Relaxed structures from a DFT study of these cases:
- an O vacancy near the interface of Al2O3 on Al0.25Ga0.75N(0001)
- an O vacancy with added 2 F near the interface of Al2O3 on Al0.25Ga0.75N(0001)

They can include metastable forms and reference structures, such as a clean host or a free molecule. Learned potentials proposed many of the starting structures, and made any amorphous part.

A periodic cell (Al71F2Ga56H4N75O78), relaxed in r2SCAN:
286
Lattice="11.4785 0 0 -0.4415 11.47 0 -0.3357 -0.4538 23.5157" pbc="T T T"
N 3.476 0.877 0.019
N 5.556 3.155 0.049
N 7.83 5.456 0.015
N 2.517 3.994 0.127
N 10.931 4.781 0.072
N 0.807 10.082 0.07
N 0.342 1.666 0.188
N 8.694 2.334 0.18
N 4.707 6.277 0.185
N 6.899 8.59 0.183
N 6.512 0.141 0.343
N 1.736 7.067 0.293
N 10.051 7.811 0.294
N 3.931 9.325 0.272
N 9.107 10.879 0.317
Al 5.156 1.44 0.739
Ga 2.164 2.172 0.72
Ga 10.456 2.992 0.716
Ga 7.329 3.673 0.693
Ga 6.527 6.734 0.748
Ga 4.308 4.453 0.764
Ga 1.193 5.244 0.79
Ga 9.568 5.972 0.782
Al 3.477 7.556 0.841
Ga 2.55 10.621 0.778
Ga 10.948 11.321 0.798
Al 8.27 0.664 0.9
Ga 0.362 8.338 0.859
Ga 8.678 9.054 0.878
Al 5.639 9.825 0.892
N 5.158 1.378 2.683
N 2.141 2.156 2.698
N 10.502 2.956 2.685
N 7.386 3.709 2.684
N 4.304 4.479 2.725
N 9.598 5.996 2.744
N 6.519 6.78 2.71
N 3.391 7.544 2.732
N 2.542 10.658 2.736
N 10.936 11.357 2.745
N 8.23 0.652 2.774
N 1.222 5.289 2.752
N 0.383 8.295 2.798
N 8.718 9.065 2.799
N 5.648 9.873 2.767
Al 3.429 0.923 3.343
Ga 0.35 1.688 3.344
Ga 8.728 2.455 3.343
Ga 5.625 3.181 3.32
Ga 2.533 3.966 3.336
Ga 7.824 5.486 3.348
Ga 4.747 6.271 3.345
Al 6.49 0.168 3.352
Ga 10.935 4.729 3.368
Al 1.673 7.028 3.369
Ga 10.06 7.785 3.375
Ga 6.948 8.557 3.398
Ga 3.854 9.347 3.356
Ga 0.795 10.104 3.399
Ga 9.157 10.865 3.391
N 6.512 0.168 5.249
N 3.396 0.888 5.26
N 0.304 1.712 5.308
N 8.777 2.464 5.307
N 5.638 3.204 5.279
N 2.537 3.967 5.293
N 10.919 4.694 5.333
N 7.805 5.533 5.304
N 4.792 6.305 5.305
N 1.659 7.024 5.27
N 10.028 7.824 5.328
N 3.831 9.376 5.306
N 0.818 10.116 5.346
N 9.166 10.823 5.345
N 6.985 8.548 5.351
Ga 8.28 0.669 5.921
Ga 5.168 1.421 5.904
Ga 2.089 2.184 5.943
Al 10.497 2.947 5.943
Ga 7.411 3.721 5.912
Ga 4.313 4.498 5.886
Ga 1.214 5.244 5.944
Ga 9.6 6.013 5.916
Al 6.526 6.794 5.907
Ga 3.423 7.568 5.914
Ga 0.341 8.315 5.933
Al 8.73 9.072 5.929
Ga 5.628 9.854 5.913
Al 2.544 10.623 5.927
Ga 11.383 -0.091 5.958
N 4.268 4.491 7.83
N 6.533 6.8 7.795
N 8.752 9.09 7.825
N 2.566 10.602 7.828
N -0.059 -0.055 7.919
N 8.284 0.699 7.882
N 5.158 1.441 7.855
N 2.056 2.224 7.924
N 10.496 2.898 7.857
N 7.439 3.693 7.869
N 1.249 5.22 7.924
N 9.616 6.005 7.86
N 3.431 7.616 7.868
N 0.346 8.309 7.884
N 5.584 9.867 7.863
Ga 5.628 3.232 8.437
Ga 4.758 6.294 8.413
Ga 6.962 8.611 8.44
Ga 6.501 0.186 8.498
Ga 3.394 0.918 8.511
Al 0.329 1.685 8.541
Al 8.749 2.441 8.463
Al 2.571 3.966 8.478
Ga 10.906 4.713 8.503
Ga 7.839 5.518 8.466
Ga 1.677 7.047 8.505
Ga 10.057 7.786 8.505
Al 3.855 9.372 8.471
Ga 0.806 10.089 8.534
Ga 9.193 10.878 8.497
N 8.78 2.462 10.35
N 4.77 6.281 10.334
N 5.608 3.272 10.376
N 2.655 3.981 10.392
N 7.814 5.536 10.417
N 6.941 8.696 10.375
N 3.856 9.412 10.369
N 9.216 10.882 10.444
N 6.46 0.203 10.461
N 3.37 0.891 10.485
N 0.305 1.684 10.495
N 10.878 4.695 10.478
N 1.695 7.028 10.482
N 10.063 7.757 10.454
N 0.851 10.045 10.502
Ga 7.41 3.714 10.914
Ga 1.236 5.2 10.893
Ga 5.128 1.516 11.028
Al 10.46 2.931 11.048
Al 4.387 4.564 10.985
Ga 6.506 6.864 10.962
Ga 3.497 7.596 10.977
Ga 8.75 9.107 10.999
Al 5.597 9.906 10.988
Ga 8.279 0.679 11.066
Ga 2.087 2.231 11.066
Ga 0.341 8.257 11.143
Al 2.555 10.599 11.113
Ga -0.059 -0.181 11.18
Ga 9.542 6.008 11.173
H 8.299 0.669 12.598
O 4.752 4.777 12.744
O 1.163 5.001 12.727
O 6.607 7.346 12.729
O 5.344 9.904 12.729
O 4.749 2.043 12.848
O 7.354 3.384 12.753
O 3.876 7.478 12.783
O 9.078 8.968 12.824
O 10.414 2.99 12.877
O 2.599 10.788 12.909
O 1.881 2.436 12.993
O 9.009 6.111 13.009
O 0.24 7.888 13.049
O -0.24 10.748 12.989
Al 5.708 3.41 13.624
Al 8.167 7.655 13.558
Al 0.524 3.57 13.672
Al 5.328 8.291 13.698
Al 8.772 2.875 13.759
Al 3.992 6.032 13.81
Al 0.846 6.388 13.789
Al 4.179 10.737 13.83
Al 10.587 9.212 13.943
Al 3.336 2.188 13.984
Al 1.152 11.176 14.183
O 8.7 1.293 14.608
O -0.358 5.384 14.616
O 2.41 6.175 14.667
O 5.563 0.411 14.804
O 4.161 3.568 14.839
Al 9.34 5.715 14.794
O 6.975 8.566 14.762
O 5.113 6.774 14.921
O 4.257 9.31 14.869
O 3.113 0.709 14.988
O 9.595 7.605 14.992
O 0.451 0.818 15.064
O 6.707 2.94 15.086
O 9.053 3.962 15.078
O 0.753 9.666 15.111
O 9.485 10.207 15.118
Al 10.176 0.463 15.253
Al 7.06 1.104 15.421
O 0.854 3.374 15.41
O 7.538 5.858 15.536
Al 8.013 9.554 15.848
Al 6.517 7.239 16.013
Al 7.521 4.151 16.207
Al 4.527 0.775 16.34
Al -0.117 4.758 16.344
Al 2.363 6.362 16.441
O 7.283 11.03 16.409
Al 0.553 1.953 16.555
Al 4.379 3.885 16.585
Al 4.037 9.044 16.562
O 2.518 8.117 16.724
O 10.305 1.324 16.764
Al 0.995 9.136 16.763
O 9.753 5.706 16.857
O 0.751 6.141 16.91
Al 9.651 7.481 16.906
O 6.169 1.375 17.018
O 7.998 8.184 16.997
O 3.831 2.288 17.11
O 5.323 7.955 17.228
O 5.954 4.439 17.252
O 3.307 5.14 17.297
O 10.811 8.777 17.286
O 3.968 10.687 17.279
O -0.21 3.446 17.577
O 8.499 3.724 17.71
Al 7.172 0.329 17.92
O 1.531 1.353 17.978
Al 9.625 2.399 17.974
O 1.601 9.855 18.321
Al 9.103 5.27 18.609
O 8.503 1.108 18.669
Al 3.247 2.245 18.777
O 9.753 7.116 18.921
Al 5.07 7.608 18.951
Al 10.281 9.207 18.966
Al 1.519 -0.063 19.079
Al 5.888 4.542 19.078
O 5.887 10.763 19.065
O -0.629 10.926 19.112
O 2.108 3.614 19.189
Al 2.951 5.23 19.244
O 3.755 8.77 19.233
Al 4.078 10.604 19.196
O 4.681 5.938 19.34
O 1.767 6.604 19.313
O 8.687 10.006 19.265
Al 0.294 3.362 19.358
O 3.396 0.549 19.462
O 10.607 2.035 19.461
O 4.774 3.185 19.517
Al 1.971 8.411 19.494
Al 9.874 0.388 19.567
O 10.643 4.854 19.598
O 7.533 5.098 19.652
Al -0.074 6.607 19.694
Al 7.081 9.69 19.744
O 6.45 8.098 19.864
O 0.165 8.474 19.876
O 1.567 -0.319 21.001
O 6.68 1.97 21.245
O 0.546 3.509 21.22
O 3.047 5.033 21.165
O 3.97 10.543 21.194
O 9.345 0.464 21.294
O 2.041 8.619 21.323
O 3.382 2.204 21.438
Al 5.176 2.813 21.419
O 8.981 3.44 21.425
O 5.774 4.614 21.419
Al 7.612 4.655 21.509
O -0.245 6.428 21.479
O 7.097 9.895 21.513
Al 3.163 0.383 21.551
Al 10.553 4.483 21.636
F 9.082 5.717 21.59
O 4.77 7.585 21.61
F 8.115 7.633 21.557
O 10.101 9.215 21.611
Al 0.484 9.538 21.619
Al 8.309 1.86 21.797
Al 2.22 3.565 21.763
Al 4.476 5.806 21.829
Al 6.477 8.219 21.792
Al 3.624 8.949 21.929
Al 9.839 7.421 21.98
Al 8.751 10.336 22.009
H 0.007 1.192 22.681
H 6.22 -0.338 22.834
H 1.304 6.628 22.788

A periodic cell (Al71F2Ga56H4N75O78), relaxed in r2SCAN:
286
Lattice="11.4785 0 0 -0.4415 11.47 0 -0.3357 -0.4538 23.5157" pbc="T T T"
N 3.476 0.877 0.019
N 5.556 3.155 0.049
N 7.83 5.456 0.015
N 2.517 3.994 0.127
N 10.931 4.781 0.072
N 0.807 10.082 0.07
N 0.342 1.666 0.188
N 8.694 2.334 0.18
N 4.707 6.277 0.185
N 6.899 8.591 0.183
N 6.512 0.141 0.343
N 1.736 7.067 0.293
N 10.051 7.812 0.294
N 3.931 9.325 0.272
N 9.107 10.879 0.317
Al 5.156 1.44 0.739
Ga 2.164 2.172 0.72
Ga 10.456 2.992 0.716
Ga 7.329 3.673 0.693
Ga 6.527 6.734 0.748
Ga 4.308 4.453 0.764
Ga 1.193 5.244 0.79
Ga 9.567 5.972 0.781
Al 3.477 7.556 0.841
Ga 2.55 10.621 0.778
Ga 10.948 11.321 0.798
Al 8.27 0.664 0.9
Ga 0.362 8.338 0.859
Ga 8.678 9.054 0.878
Al 5.639 9.825 0.892
N 5.158 1.378 2.683
N 2.141 2.156 2.698
N 10.502 2.956 2.685
N 7.386 3.709 2.684
N 4.304 4.479 2.725
N 9.598 5.996 2.743
N 6.519 6.78 2.709
N 3.391 7.544 2.732
N 2.542 10.658 2.736
N 10.936 11.358 2.745
N 8.23 0.653 2.774
N 1.222 5.289 2.752
N 0.383 8.295 2.798
N 8.718 9.065 2.799
N 5.648 9.874 2.766
Al 3.429 0.923 3.343
Ga 0.35 1.688 3.344
Ga 8.728 2.455 3.343
Ga 5.625 3.181 3.32
Ga 2.533 3.966 3.336
Ga 7.824 5.486 3.348
Ga 4.747 6.271 3.345
Al 6.49 0.168 3.352
Ga 10.935 4.729 3.368
Al 1.673 7.028 3.369
Ga 10.06 7.785 3.375
Ga 6.948 8.557 3.398
Ga 3.854 9.347 3.356
Ga 0.795 10.105 3.399
Ga 9.157 10.865 3.391
N 6.512 0.168 5.249
N 3.396 0.888 5.26
N 0.304 1.712 5.308
N 8.777 2.464 5.307
N 5.638 3.204 5.279
N 2.537 3.967 5.293
N 10.919 4.694 5.333
N 7.805 5.533 5.304
N 4.792 6.305 5.305
N 1.659 7.024 5.27
N 10.028 7.824 5.328
N 3.831 9.376 5.306
N 0.818 10.116 5.345
N 9.166 10.823 5.345
N 6.985 8.548 5.351
Ga 8.28 0.669 5.921
Ga 5.168 1.421 5.904
Ga 2.089 2.184 5.943
Al 10.497 2.947 5.943
Ga 7.411 3.722 5.912
Ga 4.313 4.498 5.886
Ga 1.214 5.244 5.944
Ga 9.6 6.013 5.916
Al 6.526 6.794 5.907
Ga 3.423 7.568 5.914
Ga 0.341 8.315 5.933
Al 8.73 9.072 5.929
Ga 5.628 9.854 5.913
Al 2.544 10.623 5.927
Ga 11.383 -0.091 5.958
N 4.268 4.491 7.83
N 6.533 6.8 7.795
N 8.752 9.09 7.825
N 2.566 10.602 7.828
N -0.059 -0.055 7.919
N 8.284 0.699 7.882
N 5.158 1.441 7.855
N 2.056 2.224 7.924
N 10.496 2.898 7.857
N 7.439 3.693 7.869
N 1.249 5.22 7.924
N 9.616 6.005 7.86
N 3.431 7.616 7.868
N 0.346 8.309 7.884
N 5.584 9.867 7.863
Ga 5.628 3.232 8.437
Ga 4.758 6.294 8.413
Ga 6.962 8.611 8.44
Ga 6.501 0.186 8.498
Ga 3.394 0.918 8.511
Al 0.329 1.685 8.541
Al 8.749 2.441 8.463
Al 2.571 3.966 8.478
Ga 10.906 4.713 8.503
Ga 7.84 5.518 8.466
Ga 1.678 7.047 8.505
Ga 10.057 7.786 8.505
Al 3.855 9.372 8.471
Ga 0.806 10.089 8.534
Ga 9.193 10.878 8.497
N 8.78 2.462 10.35
N 4.77 6.281 10.334
N 5.608 3.272 10.375
N 2.655 3.981 10.392
N 7.814 5.536 10.416
N 6.941 8.696 10.375
N 3.856 9.412 10.369
N 9.216 10.882 10.444
N 6.46 0.203 10.461
N 3.37 0.891 10.485
N 0.305 1.684 10.495
N 10.878 4.695 10.478
N 1.695 7.028 10.482
N 10.063 7.757 10.454
N 0.851 10.045 10.502
Ga 7.41 3.714 10.914
Ga 1.236 5.2 10.893
Ga 5.128 1.516 11.028
Al 10.46 2.931 11.048
Al 4.387 4.564 10.985
Ga 6.506 6.864 10.962
Ga 3.497 7.597 10.977
Ga 8.75 9.107 10.999
Al 5.597 9.906 10.988
Ga 8.279 0.679 11.066
Ga 2.087 2.231 11.066
Ga 0.341 8.257 11.142
Al 2.555 10.599 11.113
Ga -0.059 -0.181 11.18
Ga 9.542 6.008 11.172
H 8.299 0.669 12.598
O 4.752 4.777 12.744
O 1.163 5.001 12.727
O 6.607 7.346 12.729
O 5.344 9.904 12.729
O 4.749 2.043 12.848
O 7.354 3.385 12.753
O 3.876 7.478 12.783
O 9.078 8.968 12.823
O 10.414 2.99 12.877
O 2.599 10.788 12.909
O 1.881 2.436 12.993
O 9.009 6.111 13.009
O 0.24 7.888 13.049
O -0.24 10.748 12.988
Al 5.708 3.41 13.624
Al 8.166 7.655 13.558
Al 0.524 3.57 13.672
Al 5.328 8.291 13.698
Al 8.772 2.875 13.759
Al 3.992 6.032 13.81
Al 0.846 6.388 13.789
Al 4.179 10.737 13.83
Al 10.587 9.212 13.943
Al 3.336 2.188 13.984
Al 1.152 11.176 14.183
O 8.7 1.293 14.608
O -0.358 5.384 14.616
O 2.41 6.175 14.667
O 5.563 0.411 14.804
O 4.161 3.568 14.839
Al 9.34 5.715 14.794
O 6.975 8.566 14.762
O 5.113 6.774 14.921
O 4.257 9.31 14.869
O 3.113 0.709 14.988
O 9.594 7.605 14.992
O 0.451 0.818 15.064
O 6.707 2.94 15.086
O 9.053 3.962 15.078
O 0.753 9.666 15.111
O 9.485 10.207 15.118
Al 10.176 0.463 15.253
Al 7.06 1.104 15.421
O 0.854 3.374 15.41
O 7.538 5.858 15.536
Al 8.013 9.554 15.848
Al 6.517 7.239 16.013
Al 7.521 4.151 16.207
Al 4.527 0.775 16.34
Al -0.117 4.758 16.344
Al 2.362 6.362 16.441
O 7.283 11.03 16.409
Al 0.553 1.953 16.555
Al 4.379 3.885 16.585
Al 4.037 9.044 16.562
O 2.518 8.117 16.724
O 10.305 1.324 16.764
Al 0.995 9.136 16.763
O 9.753 5.706 16.857
O 0.751 6.141 16.91
Al 9.651 7.481 16.906
O 6.169 1.375 17.018
O 7.998 8.184 16.997
O 3.831 2.288 17.11
O 5.323 7.955 17.228
O 5.954 4.439 17.252
O 3.307 5.14 17.296
O 10.811 8.777 17.286
O 3.968 10.687 17.279
O -0.21 3.446 17.577
O 8.499 3.724 17.71
Al 7.172 0.329 17.92
O 1.531 1.353 17.978
Al 9.625 2.399 17.974
O 1.601 9.855 18.321
Al 9.103 5.27 18.609
O 8.503 1.108 18.669
Al 3.247 2.245 18.777
O 9.753 7.116 18.921
Al 5.07 7.608 18.951
Al 10.281 9.207 18.966
Al 1.519 -0.063 19.079
Al 5.888 4.542 19.078
O 5.887 10.763 19.065
O -0.629 10.926 19.112
O 2.108 3.614 19.189
Al 2.951 5.23 19.244
O 3.755 8.77 19.233
Al 4.078 10.604 19.196
O 4.681 5.938 19.34
O 1.767 6.604 19.313
O 8.687 10.006 19.265
Al 0.293 3.362 19.358
O 3.396 0.549 19.462
O 10.607 2.035 19.461
O 4.774 3.185 19.517
Al 1.971 8.411 19.494
Al 9.874 0.388 19.567
O 10.643 4.854 19.598
O 7.533 5.098 19.652
Al -0.074 6.607 19.694
Al 7.081 9.69 19.744
O 6.45 8.098 19.864
O 0.165 8.473 19.876
O 1.567 -0.319 21.001
O 6.68 1.971 21.244
O 0.546 3.509 21.22
O 3.047 5.033 21.165
O 3.97 10.543 21.194
O 9.345 0.464 21.294
O 2.041 8.619 21.323
O 3.382 2.204 21.438
Al 5.176 2.813 21.419
O 8.981 3.44 21.425
O 5.774 4.614 21.419
Al 7.612 4.655 21.509
O -0.245 6.428 21.479
O 7.097 9.895 21.513
Al 3.163 0.384 21.551
Al 10.553 4.483 21.636
F 9.082 5.717 21.59
O 4.77 7.585 21.61
F 8.116 7.634 21.556
O 10.101 9.215 21.611
Al 0.484 9.538 21.619
Al 8.309 1.859 21.797
Al 2.22 3.565 21.763
Al 4.476 5.806 21.829
Al 6.477 8.219 21.792
Al 3.624 8.949 21.929
Al 9.839 7.421 21.98
Al 8.751 10.336 22.009
H 0.007 1.192 22.681
H 6.22 -0.338 22.834
H 1.304 6.629 22.788

A periodic cell (Al71F2Ga56H4N75O78), relaxed in r2SCAN:
286
Lattice="11.4785 0 0 -0.4415 11.47 0 -0.3357 -0.4538 23.5157" pbc="T T T"
N 7.838 5.468 0.033
N 3.5 0.917 0.075
N 8.739 2.39 0.147
N 5.577 3.17 0.068
N 2.518 4.006 0.14
N 10.949 4.832 0.07
N 0.359 1.706 0.21
N 4.696 6.271 0.238
N 1.728 7.11 0.247
N 10.014 7.901 0.197
N 6.937 8.542 0.188
N 3.973 9.349 0.213
N 0.873 10.157 0.185
N 9.138 10.927 0.32
N 6.554 0.192 0.368
Ga 10.479 3.044 0.732
Ga 7.351 3.7 0.695
Ga 9.573 6.042 0.738
Al 5.186 1.473 0.776
Ga 2.179 2.197 0.767
Ga 4.316 4.45 0.791
Ga 1.213 5.282 0.787
Ga 6.531 6.731 0.782
Al 3.489 7.602 0.82
Ga 0.34 8.378 0.814
Al 5.684 9.834 0.832
Ga 2.64 10.639 0.824
Al 8.308 0.721 0.89
Ga 8.664 9.095 0.887
Ga 10.979 11.374 0.86
N 5.175 1.4 2.708
N 2.152 2.177 2.73
N 10.517 2.989 2.693
N 7.403 3.728 2.689
N 4.312 4.489 2.746
N 1.237 5.32 2.744
N 9.61 6.038 2.711
N 6.523 6.793 2.734
N 3.396 7.575 2.718
N 5.672 9.891 2.733
N 8.254 0.686 2.767
N 0.382 8.316 2.764
N 8.728 9.098 2.803
N 2.578 10.679 2.768
N 10.95 11.389 2.783
Al 6.511 0.182 3.341
Ga 5.643 3.202 3.337
Ga 7.841 5.508 3.345
Ga 4.745 6.291 3.344
Al 3.449 0.945 3.369
Ga 0.361 1.721 3.371
Ga 8.743 2.481 3.355
Ga 2.54 3.992 3.352
Ga 10.943 4.77 3.359
Al 1.679 7.061 3.358
Ga 10.068 7.815 3.374
Ga 6.955 8.578 3.396
Ga 3.889 9.364 3.36
Ga 0.817 10.118 3.394
Ga 9.165 10.893 3.405
N 6.526 0.178 5.243
N 3.407 0.905 5.277
N 0.311 1.732 5.324
N 8.787 2.48 5.314
N 5.649 3.219 5.291
N 2.54 3.986 5.303
N 10.924 4.715 5.325
N 7.817 5.548 5.301
N 4.795 6.32 5.305
N 1.664 7.045 5.26
N 10.035 7.842 5.324
N 6.993 8.562 5.349
N 3.848 9.388 5.308
N 0.829 10.129 5.342
N 9.173 10.839 5.353
Ga 8.287 0.683 5.928
Ga 5.183 1.431 5.91
Al 10.504 2.969 5.948
Ga 7.42 3.739 5.917
Ga 4.32 4.513 5.89
Ga 1.218 5.266 5.944
Ga 9.606 6.031 5.918
Al 6.532 6.808 5.902
Ga 3.429 7.583 5.914
Ga 0.347 8.331 5.933
Al 8.735 9.086 5.931
Ga 5.641 9.868 5.92
Al 2.555 10.634 5.928
Ga -0.086 -0.079 5.96
Ga 2.099 2.2 5.953
N 4.272 4.497 7.832
N 6.535 6.808 7.792
N 8.753 9.097 7.826
N 2.57 10.606 7.828
N -0.056 -0.049 7.918
N 8.288 0.708 7.887
N 5.166 1.444 7.859
N 2.06 2.23 7.928
N 10.5 2.91 7.859
N 7.442 3.702 7.87
N 1.251 5.229 7.922
N 9.618 6.014 7.86
N 3.432 7.624 7.866
N 0.347 8.316 7.882
N 5.589 9.875 7.867
Ga 5.631 3.236 8.439
Ga 4.76 6.301 8.411
Ga 6.963 8.616 8.446
Ga 6.506 0.19 8.509
Ga 3.399 0.922 8.511
Al 0.332 1.691 8.54
Al 8.751 2.451 8.463
Al 2.573 3.973 8.477
Ga 10.907 4.724 8.505
Ga 7.84 5.526 8.469
Ga 1.679 7.055 8.506
Ga 10.058 7.794 8.507
Al 3.859 9.377 8.473
Ga 0.81 10.096 8.533
Ga 9.196 10.883 8.499
N 8.777 2.468 10.347
N 4.766 6.28 10.329
N 5.604 3.267 10.376
N 2.654 3.98 10.387
N 7.809 5.535 10.418
N 6.934 8.694 10.38
N 3.855 9.41 10.37
N 9.212 10.88 10.445
N 6.464 0.201 10.474
N 3.369 0.887 10.481
N 0.304 1.681 10.489
N 10.876 4.698 10.477
N 1.69 7.03 10.48
N 10.059 7.758 10.453
N 0.849 10.044 10.497
Ga 7.404 3.713 10.92
Ga 1.236 5.2 10.885
Ga 5.125 1.51 11.033
Al 10.46 2.93 11.039
Al 4.385 4.563 10.979
Ga 6.498 6.861 10.965
Ga 3.493 7.594 10.979
Ga 8.742 9.104 11.002
Al 5.592 9.903 11.004
Ga 8.284 0.684 11.064
Ga 2.087 2.227 11.062
Ga 0.336 8.258 11.141
Al 2.552 10.595 11.11
Ga -0.062 -0.186 11.178
Ga 9.537 6.009 11.177
H 8.339 0.704 12.599
O 4.757 4.766 12.732
O 1.172 4.988 12.716
O 6.581 7.333 12.732
O 5.318 9.898 12.743
O 7.333 3.347 12.753
O 3.855 7.458 12.785
O 9.048 8.949 12.824
O 4.737 2.007 12.856
O 10.412 2.968 12.864
O 2.581 10.773 12.903
O 1.873 2.416 12.984
O 8.994 6.098 13.003
O 0.218 7.871 13.043
O -0.255 10.716 12.98
Al 5.689 3.38 13.619
Al 8.14 7.631 13.565
Al 8.767 2.825 13.729
Al 0.519 3.559 13.656
Al 5.3 8.278 13.705
Al 3.973 6.004 13.808
Al 0.831 6.372 13.775
Al 10.56 9.185 13.937
Al 4.15 10.734 13.853
Al 3.318 2.159 13.989
Al 1.137 11.149 14.173
O 8.68 1.272 14.63
O -0.368 5.358 14.589
O 2.385 6.172 14.664
O 5.556 0.38 14.841
O 4.117 3.582 14.798
Al 9.324 5.692 14.797
O 6.941 8.543 14.766
O 5.076 6.759 14.93
O 4.223 9.293 14.879
O 3.111 0.664 14.985
O 0.43 0.804 15.036
O 9.002 3.936 15.028
O 9.547 7.595 14.992
O 6.644 2.889 15.105
O 0.755 9.644 15.107
O 9.474 10.182 15.106
Al 10.16 0.433 15.25
O 0.855 3.361 15.389
Al 7.05 1.068 15.472
O 7.502 5.841 15.518
Al 8.007 9.515 15.835
Al 6.481 7.214 16.023
Al 7.486 4.126 16.159
Al -0.128 4.743 16.322
Al 4.54 0.731 16.377
Al 2.336 6.34 16.436
O 7.287 10.984 16.415
Al 0.537 1.938 16.523
Al 4.349 3.887 16.536
Al 4.036 9.009 16.573
O 10.306 1.265 16.775
O 9.735 5.654 16.767
O 2.513 8.088 16.754
Al 0.995 9.098 16.751
O 0.723 6.129 16.922
Al 9.599 7.437 16.938
O 7.944 8.166 17.01
O 6.167 1.283 17.094
O 3.844 2.282 17.058
O 5.923 4.427 17.203
O 10.788 8.756 17.23
O 3.257 5.099 17.27
O 5.29 7.914 17.259
O 4.01 10.632 17.327
O -0.236 3.405 17.533
O 8.463 3.685 17.651
O 1.518 1.372 17.929
Al 9.598 2.378 17.936
Al 7.186 0.205 17.967
O 1.551 9.824 18.34
O 8.484 1.1 18.648
Al 9.048 5.201 18.553
Al 3.256 2.254 18.721
O 9.61 6.985 18.813
Al 10.437 9.356 18.865
Al 5.858 4.51 19.013
Al 5.027 7.549 18.986
Al 1.602 -0.018 19.058
O 8.787 10.026 19.085
O -0.56 11.028 19.147
O 2.094 3.584 19.182
Al 4.118 10.595 19.25
O 6.019 10.56 19.154
O 3.399 0.571 19.331
Al 0.276 3.348 19.319
Al 2.912 5.204 19.252
O 4.633 5.869 19.279
O 3.742 8.739 19.336
O 1.703 6.537 19.383
Al 9.859 0.4 19.531
O 10.538 2.069 19.48
O 4.773 3.157 19.503
O 10.627 4.799 19.506
Al 1.909 8.357 19.536
O 7.492 5.023 19.612
Al -0.229 6.556 19.606
Al 7.305 9.38 19.643
O 0.086 8.33 19.748
O 6.488 7.892 19.851
O 1.558 -0.181 21.061
O 3.789 10.663 21.117
O 6.712 2.024 21.229
O 0.529 3.534 21.213
O 3.006 5.006 21.18
O 9.238 0.452 21.25
O 2.036 8.681 21.339
Al 5.185 2.824 21.393
O 10.662 6.353 21.371
O 8.033 8.997 21.384
O 3.39 2.227 21.451
O 8.942 3.693 21.464
O 5.723 4.613 21.452
Al 7.514 4.818 21.508
Al 3.13 0.462 21.641
Al 10.565 4.506 21.646
F 7.953 6.626 21.589
O 4.729 7.429 21.574
O 10.381 9.363 21.642
Al 8.335 1.981 21.769
Al 2.201 3.552 21.776
Al 6.488 8.035 21.775
Al 3.773 8.994 21.819
F 5.7 9.604 21.75
Al 0.644 9.714 21.806
Al 4.413 5.746 21.893
Al 9.606 7.694 21.867
Al 8.965 10.366 22.034
H 0.049 1.223 22.704
H 1.365 6.678 22.741
H 6.221 -0.251 22.86
